Relaxed point defects in BaLaThCuS5 (Fmmm)

Each is one defect in a periodic cell, named by the atoms that it adds and removes. Nearby atoms may have rearranged, and its site needn't be the most stable one. Unless it was free, the lattice is the bulk crystal's, which may come from another functional.

One S vacancy (Ba8Cu8La8S39Th8, net moment 1.9 μB), relaxed in r2SCAN:
71
Lattice="11.2267 0 0 0 0 -13.4642 -16.84 11.1635 20.1962" pbc="T T T"
S 3.96 0.194 -11.731
Cu 0.025 0.062 -10.165
Cu 5.583 0.003 -10.113
S 5.633 1.712 -8.572
S 1.622 -0.001 -8.504
S 9.625 0.018 -8.525
Th -0.004 1.843 -6.732
S -2.807 2.791 -6.732
S 2.807 2.791 -6.732
S 1.622 -0.001 -4.96
S 9.625 0.018 -4.94
S 5.633 1.712 -4.892
S -0.019 3.87 -4.892
Ba 2.807 2.791 -3.476
Cu 5.583 0.003 -3.351
Ba -2.807 2.791 -3.414
Cu 0.031 5.579 -3.351
Cu 0.025 0.062 -3.299
Cu -5.638 5.519 -3.299
S 0.205 1.747 -1.754
S 5.408 3.834 -1.754
S -1.695 5.618 -1.812
S 3.96 0.194 -1.733
S 1.653 5.388 -1.733
Th 5.807 1.696 0
S -2.807 2.791 0
Th -0.193 3.886 0
La -3.866 5.594 0
La -7.39 5.703 0
Th -0.008 7.362 0
S 1.653 5.388 1.733
S 0.205 1.747 1.754
S 5.408 3.834 1.754
S -1.695 5.618 1.812
S -5.605 7.313 1.85
Cu -5.638 5.519 3.299
Ba -2.791 8.37 3.349
Ba -2.807 2.791 3.414
Cu 0.031 5.579 3.351
Ba -8.435 8.376 3.383
Ba 2.807 2.791 3.476
S -0.019 3.87 4.892
S -4.012 5.564 4.94
S 0.006 7.292 4.888
S -5.622 9.433 4.882
S -7.235 5.583 4.96
Th -5.609 3.739 6.732
La -1.806 5.591 6.732
La 1.786 5.606 6.732
Th -5.641 7.401 6.732
S -8.403 8.371 6.732
S -2.803 8.365 6.732
Th -11.219 9.384 6.732
La -15.063 11.042 6.732
La -7.361 11.151 6.732
S -7.235 5.583 8.504
S -4.012 5.564 8.525
S -9.532 11.128 8.544
S 0.006 7.292 8.576
S -5.622 9.433 8.582
Ba -8.435 8.376 10.081
Ba -2.791 8.37 10.115
S -5.605 7.313 11.614
S -11.233 9.454 11.62
S -8.423 8.381 13.464
S -2.824 8.374 13.464
Th -5.586 9.344 13.464
La -13.013 11.139 13.464
La -9.421 11.155 13.464
S -11.233 9.454 15.309
S -9.532 11.128 18.384
